Relaxed structures: amorphous Pb50Ba20Te30 oxide

A learned potential made each cell by melting and quenching, and DFT then relaxed it at 0 K.

A cell of the glass, with its volume free (Ba9O57Pb22Te13), relaxed in r2SCAN+rVV10:
101
Lattice="12.6901 0 0 0 12.6901 0 0 0 12.6901" pbc="T T T"
Pb 2.754 11.658 0.124
O 11.954 6.197 0.258
O 1.297 0.782 0.398
O 7.921 2.33 0.392
Te 4.822 6.193 0.399
O 4.132 8.073 0.451
O 5.099 4.127 0.817
O 3.048 5.661 0.787
O 9.258 5.377 0.857
Pb 9.819 1.544 1.111
Te 11.017 4.835 1.144
Ba 1.427 7.657 1.118
O 7.72 10.212 1.22
Ba 10.557 10.525 1.212
O 4.298 12.632 1.268
Te 7.233 11.947 1.752
O 2.343 10.251 1.895
O 5.768 6.457 2.033
Te 0.468 1.038 2.066
Pb 3.287 3.67 2.101
Ba 7.242 4.149 2.278
O 12.349 12.07 2.27
Pb 4.336 9.332 2.362
O 8.937 12.401 2.374
O 12.347 9.003 2.73
O 5.001 2.355 3.2
O 1.859 0.704 3.264
Pb 4.149 0.237 3.431
O 0.241 6.45 3.425
O 3.251 7.633 3.38
Pb 7.768 8.41 3.438
O 6.507 11.56 3.416
Te 11.288 7.614 3.473
O 9.845 9.112 3.62
Pb 1.17 10.639 3.796
O 9.511 3.753 3.993
O 3.853 4.807 4.003
O 8.325 6.195 3.96
Pb 5.08 6.63 4.206
Pb 0.009 3.583 4.693
Pb 9.527 1.624 4.831
Pb 1.885 6.644 4.85
O 6.894 4.152 5.066
O 3.559 10.62 5.148
Pb 4.704 3.176 5.243
O 11.73 1.503 5.251
Te 8.625 4.865 5.282
O 11.428 7.83 5.346
O 7.735 8.961 5.651
O 1.627 8.831 5.779
Ba 6.056 10.922 5.849
O 1.856 3.667 6.099
Pb 9.845 9.449 6.115
O 4.652 8.572 6.529
Te 12.406 0.101 6.567
O 9.269 3.042 6.601
O 12.041 4.343 6.648
O 1.342 0.951 6.743
Te 3.076 9.614 6.755
Ba 6.894 7.505 7.586
Ba 12.623 7.964 7.68
Te 0.998 3.643 7.784
Pb 3.423 6.043 7.809
O 9.624 7.712 7.817
O 0.396 11.007 7.938
O 11.519 0.802 8.043
Pb 3.289 0.931 8.132
O 6.786 2.089 8.122
Pb 10.208 4.569 8.071
Pb 9.093 1.36 8.15
O 1.287 5.48 8.201
O 2.518 8.055 8.203
O 5.572 11.162 8.39
O 7.52 4.957 8.541
O 2.819 3.14 8.622
Te 6.082 3.724 8.673
O 10.975 9.488 9.249
O 7.896 9.038 9.415
O 9.97 2.792 9.519
O 1.733 0.226 9.653
Te 9.625 8.286 9.729
Te 1.053 11.156 9.687
Te 6.269 12.213 9.742
O 3.737 5.975 10.002
O 4.751 0.515 10.194
Pb 10.026 11.558 10.388
O 6.19 3.448 10.509
Pb 3.225 8.152 10.465
Pb 12.551 5.982 10.689
Ba 12.266 1.783 10.794
O 12.297 11.629 10.765
Pb 3.052 3.988 10.866
O 0.898 4.106 10.886
O 1.259 7.596 11.159
Ba 8.593 4.098 11.277
O 6.245 11.159 11.319
O 9.454 9.601 11.492
Pb 7.18 9.19 11.818
O 10.276 0.09 12.277
Ba 5.516 1.765 12.469
O 11.02 3.548 12.451

A cell of the glass, with its volume free (Ba9O57Pb22Te13), relaxed in r2SCAN+rVV10:
101
Lattice="12.7955 0 0 0 12.7955 0 0 0 12.7955" pbc="T T T"
Te 3.08 2.994 0.005
Ba 6.421 4.732 0.241
O 1.21 6.457 0.549
O 4.023 12.665 0.726
O 8.566 3.057 0.813
O 0.295 9.114 1.078
O 7.053 12.791 1.103
O 9.513 11.292 1.345
O 11.304 6.953 1.409
O 12.376 0.731 1.523
Ba 7.147 10.005 1.452
O 12.334 3.956 1.593
O 4.085 4.577 1.718
Te 0.264 7.416 1.846
O 5.788 7.348 2.007
O 8.415 7.631 2.129
Pb 8.925 0.511 2.255
Ba 9.989 4.803 2.347
Ba 11.879 11.162 2.399
Pb 5.47 0.38 2.54
O 7.37 5.109 2.654
Pb 3.802 8.224 2.705
Pb 0.068 2.441 2.882
O 5.068 10.865 3.063
Te 3.145 4.525 3.323
Te 7.12 6.824 3.283
Pb 10.067 8.455 3.433
Pb 2.359 12.164 3.542
O 3.002 6.339 3.776
O 7.487 12.365 3.851
O 8.102 9.651 4.006
O 10.828 3.253 4.308
O 10.115 11.656 4.344
O 9.544 6.621 4.429
O 4.421 4.114 4.607
O 4.922 8.535 4.591
O 2.863 10.14 4.561
Te 4.721 10.485 4.9
O 0.639 11.83 4.863
Te 8.428 11.21 5.019
O 3.945 12.458 5.083
Pb 12.001 0.685 5.6
Pb 0.181 7.581 5.948
Te 10.099 3.62 5.998
O 8.751 2.336 6.095
O 1.274 1.737 6.177
Ba 4.698 1.998 6.182
Ba 4.32 6.363 6.336
O 9.994 9.271 6.253
Pb 9.272 7.163 6.584
Pb 1.608 11.224 6.776
O 12.678 9.692 6.921
O 6.734 0.13 6.967
O 11.377 2.753 7.073
O 1.932 7.319 7.176
Te 11.037 10.604 7.221
Te 1.093 3.259 7.264
O 11.408 6.781 7.283
O 2.949 3.43 7.58
O 12.488 12.333 7.572
O 6.174 3.441 7.884
O 6.417 6.793 7.874
Pb 7.788 1.891 8.197
Te 5.833 11.974 8.328
Pb 7.635 5.195 8.818
O 5.086 0.785 8.95
O 0.666 2.444 8.92
O 3.845 5.971 8.985
O 10.857 10.003 8.998
Pb 1.675 6.298 9.092
Pb 10.997 5.725 9.238
Pb 11.718 0.978 9.314
Pb 8.71 9.233 9.525
Pb 2.456 0.637 9.557
Pb 4.548 3.857 9.556
O 7.176 11.842 9.603
O 9.18 7.037 9.73
Pb 5.386 7.436 9.685
O 0.511 12.575 10.435
O 6.201 5.521 10.5
O 2.042 7.815 10.667
O 3.722 11.865 10.877
O 7.603 2.811 11.009
O 11.678 6.877 11.059
Ba 12.677 9.272 11.059
O 2.379 1.962 11.389
Ba 6.021 0.573 11.591
O 10.02 4.321 11.607
O 9.575 9.413 11.586
O 12.02 1.73 11.764
O 2.798 4.604 11.834
Te 9.237 2.649 11.912
Ba 12.719 4.442 11.993
Pb 9.695 7.066 12.033
Pb 9.709 11.607 11.996
Pb 3.154 6.892 12.277
Te 0.282 0.333 12.423
O 4.881 2.744 12.468
O 11.929 11.581 12.472
Te 3.493 11.117 12.578
O 5.067 10.16 12.673

A cell of the glass, with its volume free (Ba8O55Pb21Te13), relaxed in r2SCAN+rVV10:
97
Lattice="12.5181 0 0 0 12.5181 0 0 0 12.5181" pbc="T T T"
O 1.356 8.862 0.034
Ba 7.48 6.333 0.335
O 11.26 11.464 0.302
O 5.903 11.091 0.556
Pb 11.623 5.018 0.72
Ba 8.556 11.805 0.774
O 1.604 12.072 0.765
Te 12.41 0.292 0.894
Ba 11.453 8.819 1.026
O 8.655 9.038 0.998
Pb 5.515 3.012 1.169
O 4.632 5.099 1.34
O 5.672 8.316 1.267
Pb 8.95 2.901 1.403
Pb 2.426 5.12 1.553
Ba 3.024 9.962 1.694
O 7.251 4.177 1.955
O 7.595 1.337 2.064
O 11.939 6.544 2.283
O 2.878 7.124 2.325
O 8.676 6.742 2.643
Pb 4.957 6.769 2.83
Te 8.265 8.903 2.85
O 0.612 9.699 2.874
O 8.469 10.827 3.122
Pb 2.524 1.806 3.2
O 4.856 2.296 3.181
O 9.766 3.834 3.325
O 2.504 4.163 3.595
O 10.044 8.806 3.622
O 12.254 2.111 3.735
Pb 6.506 0.841 3.891
Pb 10.455 6.48 3.88
Te 12.314 10.959 3.995
Pb 7.764 4.558 4.145
Te 10.47 1.882 4.216
O 1.378 11.91 4.349
Ba 1.495 7.647 4.396
O 3.86 9.185 4.397
Pb 4.29 3.825 5.01
O 7.433 2.504 5.099
O 2.988 1.989 5.348
O 10.625 0.316 5.438
O 6.415 10.091 5.379
O 12.189 9.844 5.494
Te 5.152 8.663 5.643
Ba 9.232 10.624 5.613
Ba 0.753 3.55 5.724
O 10.602 2.921 5.81
O 3.543 6.809 5.976
Pb 2.441 12.046 6.291
O 0.947 6.322 6.649
O 2.895 4.35 7.145
O 4.53 9.519 7.237
Pb 5.965 11.428 7.201
O 1.208 1.049 7.39
Pb 7.131 2.28 7.423
Pb 10.188 4.908 7.389
Te 2.601 6.185 7.536
Pb 10.693 1.363 7.557
Pb 12.355 9.062 7.829
O 7.617 9.984 7.947
O 1.228 10.728 7.928
O 8.553 12.477 7.945
O 12.192 3.485 8.105
Pb 3.114 2.103 8.175
O 9.089 3.097 8.166
O 10.368 10.396 8.269
O 6.177 4.296 8.395
Te 7.108 7.013 9.047
Te 8.766 10.968 9.07
O 8.548 5.801 9.175
Pb 0.501 12.44 9.248
O 1.376 5.521 9.425
O 11.031 5.261 9.464
Ba 3.326 10.182 9.484
O 5.74 11.64 9.73
O 5.537 2.048 9.829
O 1.784 2.813 9.827
Te 0.243 4.096 9.812
O 1.254 8.46 9.823
O 2.619 0.13 9.99
Te 5.495 4.179 10.12
O 5.825 6.25 10.256
O 7.843 8.11 10.328
Pb 10.411 7.133 10.434
Pb 9.202 3.725 10.467
Te 5.82 0.513 10.993
O 7.65 0.643 11.16
O 7.007 4.033 11.228
Te 1.635 7.467 11.363
Pb 2.434 1.529 11.662
O 12.448 6.695 11.77
O 4.097 9.386 11.778
O 0.127 1.373 11.886
O 9.814 5.735 12.059
Te 5.899 9.421 12.25

A cell of the glass, with its volume free (Ba9O57Pb22Te13), relaxed in r2SCAN+rVV10:
101
Lattice="12.7189 0 0 0 12.7189 0 0 0 12.7189" pbc="T T T"
O 5.57 2.387 0.023
O 9.823 11.779 0.05
Pb 1.983 1.576 0.144
O 0.474 3.836 0.061
O 2.771 5.149 0.086
Pb 5.313 0.102 0.474
Te 6.999 8.751 0.705
O 8.744 2.237 0.941
O 8.396 7.49 0.895
Pb 3.803 7.322 1.083
O 3.196 12.475 1.09
Te 5.184 3.903 1.221
Ba 10.443 9.343 1.216
Te 1.703 9.964 1.683
O 7.784 10.052 1.77
O 11.032 3.363 1.866
O 0.226 8.871 1.938
O 5.868 7.968 1.989
O 4.034 2.849 2.229
Te 9.153 3.571 2.215
O 1.436 1.719 2.255
O 6.686 3.723 2.326
Ba 8.246 12.641 2.35
O 3.977 5.752 2.534
Ba 1.751 4.283 2.615
O 2.903 8.887 2.684
Ba 11.849 0.981 2.827
O 10.675 11.297 2.946
O 1.325 11.22 3.048
Pb 2.817 0.351 3.205
Te 11.594 6.437 3.504
O 9.103 2.467 3.721
Pb 7.539 6.978 4.003
O 11.001 8.11 4.088
Pb 5.66 10.494 4.084
O 0.618 6.43 4.153
O 6.4 0.316 4.25
Ba 5.621 2.941 4.583
Pb 4 6.621 4.599
O 8.508 11.008 4.563
Te 10.376 11.012 4.781
O 3.126 4.214 4.926
O 10.771 5.444 4.9
O 5.942 5.662 4.874
Ba 1.173 9.204 4.941
O 0.73 1.247 4.98
O 6.396 8.577 5.124
O 10.554 0.12 5.211
O 3.608 10.446 5.417
Pb 7.506 12.688 6.077
O 8.42 6.924 6.236
O 0.234 11.407 6.21
Ba 9.733 3.127 6.348
Pb 3.65 0.447 6.404
O 6 10.987 6.435
Te 0.013 0.543 6.542
Pb 10.524 7.085 6.569
O 7.081 3.729 6.656
Te 2.597 4.234 6.732
Pb 7.759 9.233 6.803
O 3.608 5.737 7.144
Pb 6.35 6.075 7.147
Te 4.236 9.931 7.124
O 5.842 1.377 7.173
O 3.745 2.893 7.355
O 2.461 9.033 7.35
O 1.623 0.651 7.611
O 11.929 2.955 7.91
O 10.393 5.253 7.991
O 3.714 11.502 8.078
Te 6.61 2.762 8.228
O 8.312 2.182 8.602
Te 12.108 4.671 8.577
Ba 0.999 10.902 8.797
Pb 2.378 7.433 9.021
O 6.371 4.452 9.053
O 4.539 7.266 9.499
Pb 10.172 9.469 9.587
Ba 3.08 1.58 9.727
Pb 6.181 8.798 9.708
Pb 6.308 12.308 9.665
O 5.786 1.972 9.758
O 8.628 10.993 10.206
O 2.074 3.925 10.316
O 2.089 9.207 10.295
O 11.816 4.517 10.41
O 11.321 11.296 10.366
Pb 5.232 5.577 10.713
O 6.95 7.053 10.971
O 1.752 12.109 10.992
Te 9.544 12.429 11.051
O 4.663 12.539 11.134
O 9.961 8.412 11.421
O 7.673 0.395 11.467
Pb 7.513 2.632 11.513
Pb 3.374 10.524 11.515
Te 1.323 5.052 11.596
Pb 9 6.469 11.627
Pb 11.239 2.809 12.224
Pb 12.668 11.567 12.17
O 12.476 0.969 12.704

A cell of the glass, with its volume free (Ba9O57Pb22Te13), relaxed in r2SCAN+rVV10:
101
Lattice="12.6036 0 0 0 12.6036 0 0 0 12.6036" pbc="T T T"
Pb 7.597 0.384 0.074
Pb 4.541 11.078 0.072
Te 4.334 2.554 0.223
Pb 7.113 8.236 0.189
O 1.183 6.924 0.657
O 10.957 7.434 0.918
Te 9.66 3.69 1.144
O 1.217 10.304 1.231
O 11.431 3.143 1.287
O 8.821 2.05 1.386
O 6.36 10.117 1.353
O 1.681 0.438 1.537
O 5.224 3.5 1.579
O 4.415 6.38 1.62
O 8.849 11.628 1.707
O 1.569 3.695 1.984
O 8.68 8.892 1.952
O 11.574 11.428 2.16
Te 0.788 11.69 2.47
Ba 2.396 8.179 2.688
Te 7.614 10.669 2.742
O 9.298 4.271 2.897
Pb 7.959 6.417 2.933
Pb 10.716 8.57 2.854
Te 0.339 4.733 2.99
Te 4.376 5.136 3.01
O 6.621 12.346 2.963
Pb 10.518 0.622 3.153
Pb 4.436 12.36 3.355
Pb 2.013 2.034 3.59
O 6.154 4.797 3.628
Ba 7.172 2.327 3.661
O 1.723 10.671 3.722
O 0.308 0.402 3.806
O 1.473 5.971 3.824
O 9.915 6.856 4.014
O 4.31 6.594 4.303
O 0.314 3.444 4.387
O 4.779 1.584 4.546
O 9.51 11.617 4.511
O 7.249 7.078 5.026
Pb 5.185 8.745 4.965
Pb 10.173 4.941 5.268
O 2.905 8.745 5.298
O 4.349 11.397 5.415
O 8.155 4.145 5.552
Pb 6.353 5.292 5.919
O 7.612 0.591 6.032
O 10.254 1.283 5.997
Pb 12.041 7.761 5.988
Pb 8.698 8.487 6.04
Pb 2.309 10.711 5.971
Te 9.263 12.32 6.235
Ba 2.836 6.491 6.468
Pb 5.019 0.64 6.551
O 10.185 6.846 6.815
O 11.281 9.655 6.872
Ba 12.585 2.11 7.037
O 5.037 8.058 7.089
O 2.747 1.263 7.575
O 1.201 4.575 7.63
Ba 8.276 2.785 7.774
O 12.217 12.165 7.788
O 0.638 7.297 7.909
O 7.818 8.153 8.044
Te 12.131 10.41 8.38
O 10.807 3.294 8.584
Te 5.884 7.216 8.579
O 8.218 5.188 8.763
Te 0.203 5.659 8.789
O 5.918 3.247 8.913
O 3.997 11.688 8.883
O 4.15 6.428 9.068
Pb 9.449 6.926 9.074
Te 2.274 0.383 9.198
Ba 3.36 3.676 9.203
Pb 3.591 9.532 9.44
O 10.647 10.61 9.491
O 1.111 1.904 9.613
O 5.685 8.698 9.744
Pb 5.669 0.637 9.793
Pb 7.698 10.422 9.773
Pb 10.723 0.382 10.118
O 1.377 5.681 10.231
Te 10.467 3.676 10.432
O 3.517 1.166 10.453
Pb 6.893 4.404 10.451
O 8.697 2.905 10.57
O 6.076 11.434 11.208
O 8.971 12.132 11.185
O 8.387 9.026 11.289
O 12.45 8.753 11.487
Pb 1.169 10.675 11.63
O 5.817 2.22 11.745
O 3.689 9.303 11.733
O 12.175 12.289 11.698
Ba 3.44 6.603 11.751
O 3.506 3.919 11.857
Te 12.249 7.032 12.219
Ba 0.717 2.127 12.269
Ba 10.324 10.318 12.435

A cell of the glass, with its volume free (Ba8O55Pb21Te13), relaxed in r2SCAN+rVV10:
97
Lattice="12.3626 0 0 0 12.3626 0 0 0 12.3626" pbc="T T T"
O 9.053 7.091 0.136
O 11.97 10.938 0.309
Ba 8.646 4.512 0.576
O 4.655 7.923 0.629
Pb 0.25 5.703 0.73
Te 8.66 11.584 0.975
O 9.109 9.767 1.107
Ba 1.897 1.2 1.187
Pb 5.417 2.281 1.335
O 2.421 5.876 1.316
Ba 1.939 9.309 1.253
O 12.188 7.724 1.524
O 6.918 11.892 1.563
O 11.632 1.03 1.734
O 4.908 4.503 2.053
O 7.143 6.059 2.224
O 6.707 9.01 2.238
Te 5.082 8.09 2.515
O 4.131 9.746 2.547
Te 11.62 11.697 2.538
O 7.148 3.203 2.596
Pb 8.706 7.999 2.605
O 2.286 3.456 2.675
O 1.11 11.34 2.733
O 10.127 4.184 2.91
Te 2.585 5.449 3.135
Te 6.379 4.789 3.379
O 0.655 5.397 3.369
O 2.288 7.475 3.545
Pb 12.335 2.982 3.592
O 3.168 0.618 3.686
O 8.798 11.647 3.716
Pb 12.238 7.587 3.769
Ba 5.694 11.447 3.934
Ba 8.941 1.954 4.026
O 11.677 0.227 4.284
Pb 3.59 2.601 4.384
Te 10.025 5.305 4.545
O 8.109 4.793 4.563
O 9.285 8.998 4.745
O 5.256 8.743 4.809
Pb 3.107 9.074 5.15
Pb 1.493 12.358 5.074
O 6.501 1.33 5.216
Te 9.248 10.787 5.324
O 1.505 2.371 5.458
O 10.965 3.829 5.454
O 7.459 10.806 5.947
O 8.949 0.769 6.459
O 4.448 10.832 6.622
Pb 0.984 4.421 6.703
Pb 8.723 6.88 6.818
Te 7.114 0.896 6.927
Pb 6.038 9.16 6.878
O 3.727 7.879 7.189
Te 4.071 6.047 7.483
O 5.953 6.083 7.493
Pb 3.665 1.832 7.562
O 7.364 2.63 7.635
O 10.78 7.283 7.621
Pb 12.004 9.046 7.725
Ba 10.076 2.738 7.945
O 2.438 3.478 8.201
Pb 3.15 10.615 8.327
O 8.979 5.182 8.375
O 12.104 4.245 8.539
O 0.928 7.463 8.759
Pb 6.943 4.643 9.02
O 2.594 0.49 9.074
O 3.789 6.008 9.322
O 4.953 1.707 9.435
Pb 10.87 5.997 9.446
Pb 9.083 10.816 9.395
O 11.107 9.993 9.584
O 10.362 0.618 9.813
O 4.648 11.307 9.813
O 8.654 8.387 9.97
Te 2.154 7.777 10.138
Pb 1.406 3.669 10.177
Te 3.846 0.572 10.592
Pb 6.965 1.599 10.566
Pb 0.475 11.447 10.606
O 10.008 3.262 10.84
O 6.974 6.16 10.96
O 1.133 9.066 11.095
O 1.661 6.324 11.207
O 0.096 1.763 11.279
Te 10.601 1.579 11.424
O 3.092 2.126 11.372
Te 7.681 7.823 11.455
O 8.151 11.364 11.509
O 5.351 0.571 11.775
O 2.857 11.782 11.782
Ba 4.495 5.446 11.971
Pb 11.073 8.907 11.983
O 6.515 3.194 12.052
Ba 5.45 10.404 12.264
